Relaxed structures from a DFT study of an adatom of Ti on free-standing monolayer 1T-PtS2

They can include metastable forms and reference structures, such as a clean host or a free molecule. Learned potentials proposed many of the starting structures, and made any amorphous part.

A slab (Pt25S50Ti, charge -2), relaxed in r2SCAN+rVV10:
76
Lattice="17.6178 0 0 -8.8089 15.2574 0 0 0 18" pbc="T T F"
S 12.032 1.176 7.228
S 13.806 4.251 7.226
S 10.436 4.147 7.34
S 8.722 1.037 7.414
S 12.274 7.187 7.413
S 5.256 1.028 7.546
S 6.955 4.131 7.453
S -1.734 7.099 7.504
S 8.71 7.175 7.453
S -3.512 10.169 7.508
S 0.029 10.156 7.52
S 10.549 10.191 7.546
S -1.753 13.216 7.508
S 1.795 13.21 7.505
S 3.509 4.095 7.578
S 1.751 7.092 7.607
S 5.222 7.164 7.574
S 3.545 10.197 7.609
S 7.02 10.198 7.596
S -5.26 13.209 7.617
S 1.779 0.982 7.781
S 0.011 3.941 7.774
S 8.853 13.223 7.776
S 5.402 13.276 7.775
S 16.015 0.927 7.975
Pt 8.747 3.087 8.644
Pt 12.171 3.145 8.567
Pt 10.51 6.142 8.643
Pt 7.051 0.003 8.744
Pt 10.521 0.039 8.662
Pt 14.037 6.127 8.66
Pt -1.749 9.137 8.749
Pt -5.284 9.15 8.744
Pt 0.021 12.205 8.749
Pt 13.995 0.069 8.822
Pt 5.271 3.061 8.79
Pt 15.749 3.101 8.828
Pt -0.022 6.077 8.84
Pt 7 6.132 8.753
Pt 1.763 9.155 8.813
Pt 8.797 9.164 8.792
Pt -3.475 12.179 8.797
Pt 3.535 12.24 8.842
Pt 3.491 6.097 8.859
Pt 5.276 9.19 8.864
Pt -6.971 12.147 8.906
Pt -5.198 15.224 8.905
Pt 1.799 3.016 9.001
Pt 7.099 12.196 9.012
Pt -8.553 15.107 9.173
S 10.492 2.075 9.877
S 13.877 2.16 9.942
S 8.79 5.098 9.919
S 12.258 5.135 9.875
S 7.068 2.044 9.972
S -1.896 5.125 9.974
S -3.522 8.125 9.978
S -0.02 8.145 10.032
S 10.575 8.115 9.972
S -1.715 11.163 10.009
S 1.745 11.205 10.033
S 0.01 14.247 9.978
S 3.423 14.34 9.974
S 3.644 2.013 10.15
S 1.739 5.099 10.145
S 5.29 5.086 10.051
S 3.507 8.148 10.095
S 7.052 8.135 10.054
S -5.184 11.12 10.081
S -3.413 14.189 10.081
S 8.895 11.095 10.156
S 5.259 11.206 10.154
S -6.769 14.08 10.27
Ti 15.86 1.006 10.444
S 7.608 14.03 10.741
S 0.437 1.623 10.774

A slab (Pt25S50Ti, charge -2), relaxed in r2SCAN+rVV10:
76
Lattice="17.6178 0 0 -8.8089 15.2574 0 0 0 18" pbc="T T F"
S 10.361 4.136 7.078
S 5.316 7.113 7.136
S 8.789 7.097 7.126
S 10.59 10.132 7.13
S 7.036 10.167 7.146
S 8.808 12.934 7.054
S 7.008 4.031 7.228
S 0.289 4.235 7.178
S -1.735 7.132 7.212
S 12.336 7.08 7.156
S 1.799 7.165 7.184
S -3.517 10.184 7.168
S 0.016 10.206 7.195
S 3.547 10.193 7.172
S -1.756 13.248 7.228
S -5.29 13.262 7.232
S 5.255 1.032 7.308
S 8.855 1.003 7.306
S 3.504 4.012 7.293
S 1.771 13.254 7.297
S 5.29 13.32 7.367
S 1.639 1.049 7.533
S 14.169 3.958 7.452
S 12.464 0.976 7.604
S 15.823 1.068 7.834
Pt 3.552 6.132 8.427
Pt 7.054 6.093 8.417
Pt 10.568 6.082 8.404
Pt 5.302 9.145 8.404
Pt 8.816 9.132 8.37
Pt 12.34 9.135 8.393
Pt -1.756 9.18 8.432
Pt 1.781 9.186 8.433
Pt -3.526 12.21 8.447
Pt 10.585 12.154 8.425
Pt 7.044 0.004 8.512
Pt 5.279 3.049 8.548
Pt 8.805 3.051 8.493
Pt -3.519 6.131 8.472
Pt 0.041 6.184 8.493
Pt 7.067 12.136 8.462
Pt -0.008 12.216 8.485
Pt 3.512 12.183 8.513
Pt 12.339 3.054 8.577
Pt -5.298 15.253 8.572
Pt 1.76 15.25 8.625
Pt 1.796 3.135 8.673
Pt 8.839 15.117 8.729
Pt -1.691 3.255 8.805
Pt 5.23 15.102 8.956
S 7.066 8.133 9.638
S 10.578 8.13 9.631
S 5.297 5.125 9.712
S 8.809 5.106 9.678
S 12.312 5.12 9.688
S -3.521 8.183 9.674
S 0.01 8.227 9.713
S 3.545 8.159 9.661
S 5.284 11.131 9.723
S 8.844 11.115 9.654
S -5.266 11.153 9.677
S -1.777 11.192 9.696
S 1.74 11.174 9.729
S -3.511 14.208 9.739
S 7.063 2.022 9.787
S 10.552 2.092 9.787
S 1.834 5.247 9.764
S -1.739 5.319 9.799
S -6.996 14.097 9.779
S -0.053 14.217 9.778
S 3.551 2.012 9.881
S 3.386 14.066 9.931
S 7.171 13.994 10.062
Ti 16.043 1.195 10.217
S 0.09 2.809 10.337
S 13.927 1.251 10.946

A slab (Pt25S50Ti, charge -2, net moment 2 μB), relaxed in r2SCAN+rVV10:
76
Lattice="17.6178 0 0 -8.8089 15.2574 0 0 0 18" pbc="T T F"
S 8.809 12.889 7.321
S 0.295 4.25 7.38
S 5.335 7.129 7.432
S 8.821 7.079 7.449
S 1.809 7.169 7.442
S 10.592 10.113 7.435
S -3.527 10.159 7.445
S 0.013 10.183 7.449
S 3.558 10.172 7.45
S 5.266 1.039 7.505
S 8.799 1.017 7.5
S 3.516 4.036 7.516
S 7.029 4.061 7.478
S 10.522 4.079 7.472
S -1.753 7.118 7.478
S 12.327 7.072 7.471
S 7.046 10.191 7.475
S -5.292 13.235 7.477
S -1.769 13.233 7.459
S 1.76 13.228 7.499
S 12.26 1.053 7.589
S 5.311 13.27 7.597
S 1.678 1.055 7.684
S 14.136 3.958 7.685
S 15.86 1.044 7.962
Pt 8.795 3.044 8.739
Pt 3.555 6.133 8.688
Pt 7.06 6.096 8.713
Pt 10.578 6.077 8.736
Pt 0.046 6.174 8.732
Pt 8.824 9.125 8.684
Pt 12.345 9.124 8.7
Pt -1.755 9.165 8.7
Pt 1.782 9.181 8.702
Pt 5.304 9.153 8.71
Pt 10.59 12.15 8.702
Pt -3.526 12.197 8.701
Pt -0.014 12.205 8.716
Pt 3.506 12.184 8.747
Pt -1.781 15.254 8.731
Pt 5.283 3.052 8.764
Pt -3.516 6.11 8.757
Pt 7.064 12.164 8.775
Pt 1.72 15.243 8.789
Pt -5.285 15.251 8.774
Pt 12.334 3.01 8.889
Pt 1.795 3.12 8.863
Pt -1.652 3.245 8.934
Pt -8.726 15.137 8.916
Pt 5.15 15.162 8.993
S 3.533 8.151 9.945
S -1.771 11.187 9.949
S 7.046 2.016 10
S 10.493 2.023 10.036
S 5.291 5.109 9.972
S 8.803 5.077 9.981
S 12.339 5.101 10.024
S 1.826 5.215 9.995
S -1.714 5.263 10.028
S 7.066 8.132 9.951
S 10.583 8.127 9.951
S -3.501 8.164 9.965
S 0.012 8.208 9.975
S 8.851 11.123 9.956
S -5.255 11.157 9.96
S 1.73 11.186 9.977
S 5.259 11.162 10.01
S -6.971 14.126 10.006
S -3.513 14.205 9.975
S -0.057 14.21 9.996
S 3.556 2.012 10.068
S 3.378 14.132 10.079
Ti 15.934 1.144 10.344
S 7.367 14.012 10.327
S 0.064 2.724 10.487
S 13.704 1.588 10.679

A slab (Pt25S50Ti, charge -2, net moment 4 μB), relaxed in r2SCAN+rVV10:
76
Lattice="17.6178 0 0 -8.8089 15.2574 0 0 0 18" pbc="T T F"
S 8.796 12.885 7.299
S 8.805 1.03 7.42
S 5.253 1.053 7.441
S 3.559 4.102 7.436
S 7.009 4.071 7.412
S 10.48 4.11 7.359
S 1.769 7.133 7.443
S 5.294 7.139 7.405
S 8.789 7.09 7.367
S 12.328 7.084 7.393
S 10.583 10.116 7.366
S -3.521 10.166 7.388
S 0.009 10.184 7.408
S 3.546 10.184 7.438
S 7.021 10.207 7.441
S -5.295 13.238 7.42
S -1.762 13.24 7.394
S 12.299 1.063 7.535
S -1.753 7.123 7.458
S 1.777 13.233 7.454
S 14.161 3.993 7.632
S 0.076 4.121 7.571
S 5.321 13.289 7.621
S 1.641 1.048 7.684
S 15.864 1.037 8.046
Pt 10.559 6.091 8.642
Pt 8.814 9.126 8.618
Pt 12.339 9.133 8.63
Pt -3.522 12.207 8.639
Pt 3.527 -0.001 8.723
Pt 7.032 0.011 8.656
Pt 10.54 0.007 8.718
Pt 5.269 3.062 8.705
Pt 8.79 3.06 8.655
Pt -3.531 6.135 8.714
Pt 3.533 6.129 8.682
Pt 7.04 6.102 8.652
Pt -1.76 9.178 8.662
Pt 1.767 9.177 8.673
Pt 5.288 9.16 8.689
Pt 10.595 12.146 8.654
Pt -0.01 12.217 8.661
Pt 3.508 12.199 8.735
Pt 12.332 3.049 8.773
Pt 0.015 6.164 8.752
Pt 7.068 12.148 8.77
Pt 1.741 3.092 8.873
Pt -8.706 15.099 8.933
Pt -1.744 3.246 9.05
Pt 5.162 15.192 9.012
S 7.043 2.028 9.926
S 10.514 2.058 9.94
S 5.289 5.109 9.93
S 8.797 5.089 9.897
S 12.305 5.117 9.94
S 7.063 8.132 9.901
S 10.576 8.127 9.872
S -3.522 8.187 9.919
S 0.002 8.22 9.946
S 3.516 8.157 9.935
S 8.871 11.095 9.915
S -5.246 11.157 9.898
S -1.77 11.206 9.896
S 1.721 11.187 9.932
S -3.499 14.218 9.906
S -0.048 14.235 9.921
S 3.547 2.026 10.003
S 1.812 5.194 10
S 5.252 11.163 10.006
S -6.926 14.105 9.978
S -1.775 5.315 10.068
S 3.366 14.161 10.051
S 7.466 13.901 10.398
Ti 16.029 1 10.468
S 13.855 1.664 10.683
S -0.077 2.69 10.701

A slab (Pt25S50Ti, charge -2), relaxed in HSE06:
76
Lattice="17.6268 0 0 -8.8134 15.2653 0 0 0 18" pbc="T T F"
S 12.046 1.184 7.022
S 13.786 4.241 7.01
S 3.84 4.287 7.035
S 10.502 4.123 7.146
S 8.739 1.042 7.179
S 7.029 4.128 7.181
S -1.753 7.101 7.239
S 8.772 7.195 7.202
S 12.306 7.181 7.194
S 0.023 10.163 7.238
S 5.238 1.018 7.288
S 1.761 7.107 7.279
S 5.292 7.221 7.268
S -3.515 10.174 7.268
S 3.567 10.214 7.336
S 10.578 10.208 7.326
S -1.763 13.219 7.251
S 1.799 13.218 7.251
S 7.055 10.286 7.393
S -5.271 13.209 7.402
S -0.034 3.918 7.519
S 5.4 13.292 7.571
S 8.884 13.263 7.607
S 1.691 0.941 7.65
S 16.049 0.883 7.856
Pt 10.517 0.034 8.408
Pt 5.302 3.09 8.446
Pt 8.771 3.084 8.4
Pt 12.188 3.134 8.353
Pt 7.038 6.144 8.444
Pt 10.539 6.141 8.398
Pt 14.059 6.118 8.411
Pt 7.049 0.006 8.465
Pt 0 6.074 8.514
Pt 3.547 6.128 8.47
Pt -5.267 9.149 8.498
Pt -1.74 9.138 8.466
Pt 1.772 9.155 8.494
Pt 8.823 9.17 8.533
Pt -3.471 12.186 8.538
Pt 0.019 12.207 8.464
Pt 13.997 0.052 8.631
Pt 5.295 9.199 8.577
Pt 3.529 12.238 8.579
Pt 1.76 3.008 8.669
Pt 15.81 3.05 8.687
Pt -6.957 12.151 8.687
Pt -5.214 15.246 8.655
Pt 7.104 12.209 8.806
Pt -8.584 15.068 9.099
S 10.501 2.045 9.643
S 8.799 5.104 9.638
S 12.281 5.137 9.63
S 7.061 2.038 9.684
S -1.85 5.136 9.687
S 1.812 5.091 9.701
S 5.308 5.109 9.67
S -3.497 8.129 9.7
S 0.008 8.14 9.694
S 7.064 8.134 9.748
S 10.591 8.115 9.699
S -1.701 11.163 9.711
S 1.741 11.195 9.72
S -0.006 14.242 9.685
S 3.391 14.322 9.72
S 3.611 2.093 9.763
S 13.874 2.152 9.8
S 3.511 8.155 9.759
S -5.167 11.12 9.817
S -3.407 14.208 9.788
S 8.903 11.086 9.907
S 5.246 11.204 9.889
S -6.74 14.072 10.048
Ti 15.823 0.927 10.254
S 7.524 13.858 10.498
S 0.233 1.342 10.99

A slab (Pt25S50Ti, charge -2, net moment 2 μB), relaxed in HSE06:
76
Lattice="17.6268 0 0 -8.8134 15.2653 0 0 0 18" pbc="T T F"
S 10.451 4.115 7.145
S 0.332 4.257 7.142
S 10.574 10.133 7.146
S -3.53 10.178 7.15
S 8.787 12.883 7.076
S 8.815 1.033 7.238
S 7 4.075 7.234
S -1.743 7.129 7.199
S 8.777 7.105 7.165
S 12.316 7.095 7.154
S 1.798 7.169 7.217
S 5.303 7.151 7.208
S 0.018 10.197 7.193
S 3.55 10.199 7.238
S 7.011 10.231 7.25
S -5.297 13.258 7.197
S -1.761 13.256 7.186
S 5.27 1.067 7.251
S 3.494 4.04 7.312
S 1.769 13.243 7.27
S 12.317 1.032 7.378
S 14.147 3.98 7.387
S 1.681 1.08 7.455
S 5.297 13.328 7.451
S 15.815 1.013 7.873
Pt 7.038 0.011 8.443
Pt 8.791 3.065 8.449
Pt -3.529 6.13 8.429
Pt 7.042 6.114 8.443
Pt 10.558 6.101 8.399
Pt 8.813 9.144 8.391
Pt 12.341 9.141 8.375
Pt -1.766 9.178 8.399
Pt 1.767 9.188 8.447
Pt -3.527 12.214 8.394
Pt -0.02 12.221 8.44
Pt 10.598 12.155 8.407
Pt 3.535 0.003 8.494
Pt 10.535 0.002 8.524
Pt 5.275 3.062 8.517
Pt 12.316 3.06 8.512
Pt 3.537 6.141 8.454
Pt 0.033 6.178 8.463
Pt 5.289 9.174 8.473
Pt 3.493 12.204 8.53
Pt 1.781 3.133 8.64
Pt 7.069 12.18 8.557
Pt -8.694 15.144 8.704
Pt -1.767 3.21 8.764
Pt 5.138 15.168 8.93
S 10.583 8.14 9.607
S -3.524 8.179 9.624
S -5.246 11.16 9.63
S -1.787 11.199 9.632
S 7.06 2.022 9.709
S 10.531 2.068 9.707
S 5.288 5.122 9.708
S 8.806 5.103 9.662
S 12.323 5.125 9.65
S 1.799 5.228 9.738
S -1.758 5.285 9.717
S 7.069 8.148 9.666
S -0.02 8.224 9.681
S 3.516 8.163 9.683
S 8.874 11.12 9.657
S 1.704 11.194 9.703
S -6.924 14.118 9.71
S -3.504 14.215 9.658
S -0.066 14.231 9.696
S 3.562 2.002 9.805
S 5.249 11.173 9.774
S 3.315 14.133 9.857
S 7.536 13.954 10.142
Ti 16.01 1.051 10.216
S 0.002 2.753 10.238
S 13.917 1.259 10.924

A slab (Pt25S50Ti), relaxed in r2SCAN+rVV10:
76
Lattice="17.6178 0 0 -8.8089 15.2574 0 0 0 18" pbc="T T F"
Pt -6.455 11.863 7.37
S 10.514 9.725 7.617
S -4.928 13.494 7.617
S -3.538 10.18 7.918
S 8.73 13.268 7.937
S 1.739 1.04 8.003
S 8.839 1.019 7.972
S 12.362 1 8.014
S 5.29 1.062 7.966
S 10.584 4.042 7.972
S 0 4.069 8.031
S 3.513 4.079 8.021
S 7.045 4.069 7.988
S 14.114 4.054 8.013
S -1.762 7.113 7.997
S 1.755 7.124 8.021
S 5.271 7.124 8.021
S 8.772 7.094 7.966
S 12.357 7.078 7.955
S 0.006 10.175 7.997
S 3.523 10.171 8.031
S 7.016 10.179 8.004
S -1.714 13.222 7.956
S 1.784 13.213 8.013
S 15.886 0.999 8.051
S 5.316 13.206 8.051
Pt 12.299 9.137 9.13
Pt -3.526 12.243 9.13
Pt 3.549 0.029 9.175
Pt 7.061 0.01 9.193
Pt 8.816 3.047 9.225
Pt 12.341 3.044 9.244
Pt 5.288 3.064 9.249
Pt -3.525 6.105 9.241
Pt 7.037 6.094 9.249
Pt 10.568 6.085 9.193
Pt 8.796 9.118 9.175
Pt -1.781 9.165 9.211
Pt -0.003 12.206 9.241
Pt 1.772 15.253 9.245
Pt 0.012 -0.001 9.293
Pt -1.754 3.047 9.278
Pt 1.761 3.058 9.274
Pt -0.008 6.111 9.263
Pt 3.514 6.108 9.27
Pt 1.751 9.158 9.263
Pt 5.28 9.151 9.274
Pt 3.532 12.201 9.278
Pt 7.053 12.195 9.293
Pt 5.298 15.25 9.281
Ti 10.26 12.385 9.539
S 10.573 8.127 10.404
S -3.552 8.174 10.449
S -5.33 11.214 10.375
S -1.808 11.195 10.449
S -3.514 14.243 10.404
S 0.01 2.041 10.535
S 3.535 2.036 10.504
S 7.056 2.03 10.467
S 10.571 2.034 10.482
S 14.092 2.033 10.515
S -1.769 5.094 10.51
S 1.755 5.096 10.52
S 5.281 5.088 10.513
S 8.816 5.08 10.468
S 12.317 5.09 10.467
S 3.511 8.137 10.52
S 7.051 8.126 10.504
S -0.026 8.152 10.495
S 1.751 11.19 10.51
S 5.284 11.176 10.535
S 3.523 14.242 10.515
S 7.058 14.234 10.545
S -0.011 14.251 10.467
S 8.719 11.046 10.63
S -6.969 14.39 10.63

A slab (Pt25S50Ti), relaxed in HSE06:
76
Lattice="17.6268 0 0 -8.8134 15.2653 0 0 0 18" pbc="T T F"
Pt -6.411 11.841 7.383
S 10.535 9.71 7.661
S -4.905 13.499 7.661
S 8.843 1.021 8.026
S 5.295 1.062 8.012
S 10.589 4.044 8.026
S 7.046 4.074 8.042
S 8.779 7.097 8.013
S 12.366 7.078 8.012
S -3.526 10.177 7.982
S -1.709 13.23 8.011
S 8.695 13.297 7.98
S 1.734 1.045 8.052
S 12.362 1.004 8.071
S 15.883 1.008 8.105
S -0.003 4.074 8.091
S 3.514 4.082 8.074
S 14.12 4.059 8.074
S -1.76 7.115 8.063
S 1.755 7.128 8.083
S 5.273 7.129 8.074
S 0.009 10.179 8.062
S 3.521 10.178 8.091
S 7.013 10.188 8.053
S 1.782 13.22 8.074
S 5.305 13.219 8.105
Pt 3.551 0.028 9.198
Pt 7.064 0.011 9.225
Pt 10.574 6.089 9.226
Pt 8.802 9.125 9.199
Pt 12.313 9.135 9.166
Pt -3.518 12.247 9.165
Pt 0.002 0.008 9.323
Pt 12.344 3.048 9.281
Pt -1.757 3.052 9.318
Pt 1.761 3.06 9.307
Pt 5.289 3.064 9.279
Pt 8.819 3.05 9.256
Pt -3.526 6.107 9.284
Pt -0.007 6.113 9.307
Pt 3.518 6.111 9.306
Pt 7.042 6.1 9.279
Pt -1.778 9.168 9.257
Pt 1.754 9.162 9.307
Pt 5.281 9.157 9.307
Pt -0.001 12.212 9.283
Pt 3.529 12.208 9.318
Pt 7.044 12.207 9.324
Pt 1.77 15.263 9.281
Pt 5.294 15.262 9.317
Ti 10.285 12.378 9.503
S 10.575 8.133 10.413
S -5.325 11.216 10.387
S -3.518 14.254 10.411
S 0.011 2.041 10.549
S 3.535 2.028 10.507
S 7.057 2.032 10.478
S 10.572 2.038 10.496
S 14.095 2.037 10.533
S -1.768 5.096 10.534
S 1.76 5.095 10.537
S 5.287 5.089 10.523
S 8.82 5.085 10.478
S 12.32 5.093 10.484
S 3.518 8.14 10.538
S 7.062 8.138 10.508
S -3.553 8.176 10.473
S -0.022 8.154 10.52
S -1.807 11.201 10.472
S 1.753 11.195 10.534
S -0.014 14.261 10.484
S 3.521 14.252 10.533
S 8.734 11.066 10.617
S 5.288 11.182 10.55
S 7.054 14.246 10.557
S -6.978 14.379 10.614

A slab (Pt25S50Ti, charge +2), relaxed in HSE06:
76
Lattice="17.6268 0 0 -8.8134 15.2653 0 0 0 18" pbc="T T F"
S 5.277 0.994 7.423
S 8.88 1.021 7.421
S 7.075 4.072 7.423
S -1.698 13.204 7.432
S -5.061 13.306 7.357
S 3.494 4.044 7.472
S 10.62 4.099 7.501
S 1.734 7.101 7.531
S 5.268 7.127 7.521
S -0.004 10.148 7.525
S -3.539 10.152 7.549
S 1.798 13.212 7.49
S 1.681 0.971 7.607
S 12.442 0.975 7.564
S -0.022 4.052 7.559
S 14.127 4.059 7.557
S -1.775 7.107 7.55
S 8.832 7.226 7.589
S 12.329 7.161 7.581
S 3.508 10.14 7.57
S 15.925 0.964 7.691
S 6.993 10.193 7.748
S 5.343 13.178 7.666
S 10.506 10.273 7.796
S 8.776 13.172 7.961
Pt 7.098 0.004 8.621
Pt 5.305 3.035 8.648
Pt 3.606 0.004 8.689
Pt 8.835 3.051 8.669
Pt 3.509 6.068 8.726
Pt 7.043 6.078 8.71
Pt -3.447 12.219 8.707
Pt 0.017 12.202 8.713
Pt 1.784 15.26 8.706
Pt 12.349 3.046 8.753
Pt -1.765 3.058 8.823
Pt 1.767 3.05 8.763
Pt -0.014 6.091 8.774
Pt 10.575 6.114 8.777
Pt 14.092 6.104 8.78
Pt -1.765 9.145 8.765
Pt 1.732 9.124 8.772
Pt 5.219 9.089 8.844
Pt -5.286 9.17 8.839
Pt 3.481 12.177 8.795
Pt -6.857 12.3 8.847
Pt 5.294 15.242 8.867
Pt 0.013 0.056 9.011
Pt 8.754 9.132 8.976
Pt 6.887 12.099 9.089
S 3.58 2.047 9.941
S 7.073 2.027 9.862
S 10.562 2.029 9.936
S 5.299 5.031 9.902
S 8.795 5.052 9.939
S -3.441 14.277 9.879
S 0.005 14.27 9.887
S 14.078 2.038 10.044
S -1.779 5.092 10.011
S 1.772 5.068 9.973
S 12.317 5.066 9.982
S -3.52 8.133 10.005
S -0.018 8.121 9.998
S 3.464 8.058 10.007
S -5.152 11.245 10.02
S -1.723 11.194 9.97
S 1.724 11.17 9.991
S 3.481 14.231 10.016
S 0.024 2.122 10.087
S 6.969 8.003 10.062
S 10.582 8.109 10.086
S 5.087 11.092 10.136
S -6.884 14.406 10.279
Ti 8.986 12.915 10.407
S 7.009 14.27 10.398
S 8.235 10.793 10.643

A slab (Pt25S50Ti, charge +1, net moment 1 μB), relaxed in HSE06:
76
Lattice="17.6268 0 0 -8.8134 15.2653 0 0 0 18" pbc="T T F"
S -5.044 13.332 7.088
S 5.272 1.019 7.24
S 8.828 1.052 7.212
S -1.71 13.225 7.22
S 1.748 13.234 7.226
S 5.141 13.312 7.179
S 1.734 0.985 7.286
S 12.366 1.029 7.267
S 15.877 0.993 7.298
S -0.011 4.056 7.284
S 3.509 4.06 7.269
S 7.056 4.097 7.259
S 10.58 4.107 7.277
S 14.107 4.075 7.288
S -1.769 7.111 7.292
S 1.755 7.106 7.288
S 5.283 7.125 7.325
S 12.332 7.147 7.34
S -3.537 10.157 7.295
S 0.002 10.167 7.273
S 3.535 10.151 7.291
S 8.789 13.173 7.349
S 8.81 7.256 7.415
S 7.087 10.129 7.465
S 10.5 10.169 7.495
Pt 7.073 0.012 8.429
Pt 10.567 0.015 8.449
Pt -6.928 12.258 8.444
Pt 3.582 0 8.453
Pt 14.06 0.005 8.493
Pt 1.757 3.034 8.501
Pt 5.289 3.048 8.474
Pt 15.86 3.043 8.513
Pt 8.815 3.068 8.479
Pt 12.335 3.061 8.498
Pt -3.524 6.104 8.53
Pt -0.005 6.091 8.512
Pt 3.512 6.084 8.516
Pt 7.04 6.107 8.546
Pt 1.754 9.143 8.507
Pt -1.757 9.151 8.508
Pt -3.468 12.224 8.46
Pt 0.011 12.21 8.481
Pt 3.49 12.218 8.472
Pt 6.919 12.178 8.486
Pt 8.803 15.255 8.548
Pt 10.577 6.122 8.558
Pt 5.26 9.125 8.582
Pt -5.277 9.162 8.585
Pt 8.806 9.147 8.823
S -0.003 2.028 9.741
S 3.535 2.03 9.72
S 7.058 2.032 9.685
S 10.564 2.034 9.702
S 14.089 2.026 9.738
S -1.764 5.069 9.739
S 1.755 5.059 9.73
S 5.283 5.054 9.724
S 12.334 5.07 9.743
S 0 8.13 9.732
S -1.735 11.19 9.728
S 1.766 11.188 9.723
S 5.224 11.2 9.744
S -5.227 11.264 9.711
S -3.475 14.261 9.666
S 0.002 14.271 9.667
S 3.481 14.254 9.704
S 8.807 5.071 9.754
S -3.497 8.136 9.759
S 3.482 8.108 9.758
S 7.035 14.212 9.832
S -7.041 14.268 9.83
S 6.963 8.062 9.877
S 10.64 8.089 9.874
Ti 8.887 12.468 10.002
S 8.794 10.516 10.912

A slab (Pt25S50Ti, charge +1, net moment 1 μB), relaxed in HSE06:
76
Lattice="17.6268 0 0 -8.8134 15.2653 0 0 0 18" pbc="T T F"
S 8.814 13.009 7.049
S 5.269 1.006 7.209
S 8.814 1.001 7.187
S 12.359 1.005 7.21
S 1.78 1.099 7.197
S 15.847 1.099 7.197
S 3.482 4.052 7.241
S 7.036 4.054 7.177
S 10.591 4.054 7.177
S 14.146 4.052 7.241
S 5.275 7.115 7.191
S 8.814 7.102 7.162
S 12.353 7.115 7.191
S -3.519 10.171 7.214
S 0.001 10.172 7.23
S 3.52 10.172 7.215
S 7.034 10.163 7.185
S 10.593 10.163 7.185
S -5.296 13.23 7.194
S -1.766 13.222 7.206
S 1.767 13.222 7.206
S 5.296 13.23 7.195
S 0 4.076 7.311
S -1.746 7.118 7.251
S 1.747 7.118 7.252
Pt 8.814 15.242 8.222
Pt 3.527 0.021 8.427
Pt 14.101 0.021 8.428
Pt 5.289 3.05 8.427
Pt 8.814 3.045 8.398
Pt 12.338 3.05 8.427
Pt -3.523 6.106 8.45
Pt 7.05 6.092 8.399
Pt 10.578 6.092 8.399
Pt 5.286 9.146 8.425
Pt 8.814 9.127 8.388
Pt 12.342 9.146 8.424
Pt -3.531 12.212 8.43
Pt 0 12.213 8.437
Pt 3.532 12.212 8.431
Pt 7.065 12.163 8.402
Pt 10.563 12.163 8.401
Pt -1.764 15.262 8.421
Pt 1.765 15.262 8.421
Pt -1.769 3.072 8.53
Pt 1.77 3.072 8.53
Pt 0 6.118 8.507
Pt 3.524 6.106 8.45
Pt -1.762 9.163 8.457
Pt 1.763 9.163 8.457
S 7.059 2.039 9.636
S 10.568 2.039 9.636
S 5.304 5.082 9.647
S 8.814 5.077 9.62
S 12.323 5.083 9.647
S 7.062 8.12 9.626
S 10.566 8.12 9.625
S 8.814 11.146 9.627
S -7.115 14.256 9.577
S 0 14.258 9.645
S 7.117 14.256 9.578
S 3.552 2.026 9.688
S 14.076 2.027 9.689
S -1.788 5.122 9.731
S 1.789 5.121 9.731
S -3.537 8.14 9.667
S 3.538 8.14 9.668
S 0 8.168 9.701
S -5.292 11.187 9.658
S -1.77 11.208 9.664
S 1.77 11.208 9.664
S 5.293 11.187 9.659
S -3.531 14.249 9.651
S 3.531 14.249 9.652
S 0 2.337 10.002
Ti 0.001 0.113 10.951

A slab (Pt25S50Ti), relaxed in HSE06:
76
Lattice="17.6268 0 0 -8.8134 15.2653 0 0 0 18" pbc="T T F"
S -5.055 13.344 7.051
S 5.054 13.344 7.051
S 1.769 1.013 7.195
S 5.278 1.029 7.21
S 8.813 1.047 7.184
S 12.348 1.029 7.21
S 15.857 1.013 7.195
S 0 4.072 7.203
S 3.527 4.08 7.217
S 7.057 4.095 7.218
S 10.569 4.094 7.218
S 14.099 4.08 7.217
S -1.768 7.123 7.229
S 1.767 7.123 7.23
S 0 10.182 7.236
S -1.724 13.231 7.201
S 1.724 13.231 7.201
S 8.813 13.19 7.217
S 5.294 7.144 7.285
S 12.332 7.144 7.284
S -3.544 10.167 7.253
S 3.544 10.167 7.254
S 8.813 7.244 7.362
S 7.131 10.14 7.438
S 10.495 10.14 7.437
Pt 0 0.006 8.416
Pt 3.569 0.012 8.411
Pt 7.063 0.013 8.41
Pt 10.563 0.013 8.41
Pt 14.057 0.012 8.411
Pt 1.764 3.051 8.427
Pt 5.289 3.058 8.437
Pt 8.813 3.066 8.44
Pt 12.337 3.058 8.437
Pt 15.863 3.051 8.427
Pt 0 6.102 8.444
Pt -6.971 12.241 8.384
Pt -3.489 12.226 8.429
Pt 3.488 12.227 8.43
Pt 6.97 12.241 8.385
Pt -3.52 6.105 8.466
Pt 3.52 6.105 8.466
Pt 7.043 6.112 8.502
Pt 10.583 6.112 8.502
Pt -5.282 9.157 8.536
Pt -1.76 9.157 8.459
Pt 1.76 9.157 8.46
Pt 5.282 9.157 8.537
Pt 0 12.215 8.458
Pt 8.813 9.12 8.778
S 0 2.031 9.641
S -3.497 14.262 9.639
S 0 14.272 9.644
S 3.497 14.263 9.639
S 3.522 2.046 9.67
S 7.053 2.04 9.657
S 10.573 2.04 9.657
S 14.104 2.046 9.67
S -1.754 5.073 9.667
S 1.754 5.073 9.667
S 5.281 5.07 9.684
S 8.813 5.073 9.707
S 12.345 5.07 9.684
S -3.493 8.131 9.706
S 0 8.133 9.676
S 3.492 8.131 9.707
S -1.757 11.183 9.699
S 1.756 11.183 9.699
S -5.258 11.256 9.666
S 5.258 11.256 9.667
S -7.075 14.254 9.696
S 7.074 14.254 9.696
S 6.966 8.064 9.832
S 10.66 8.064 9.831
Ti 8.813 12.291 9.933
S 8.814 10.399 10.949
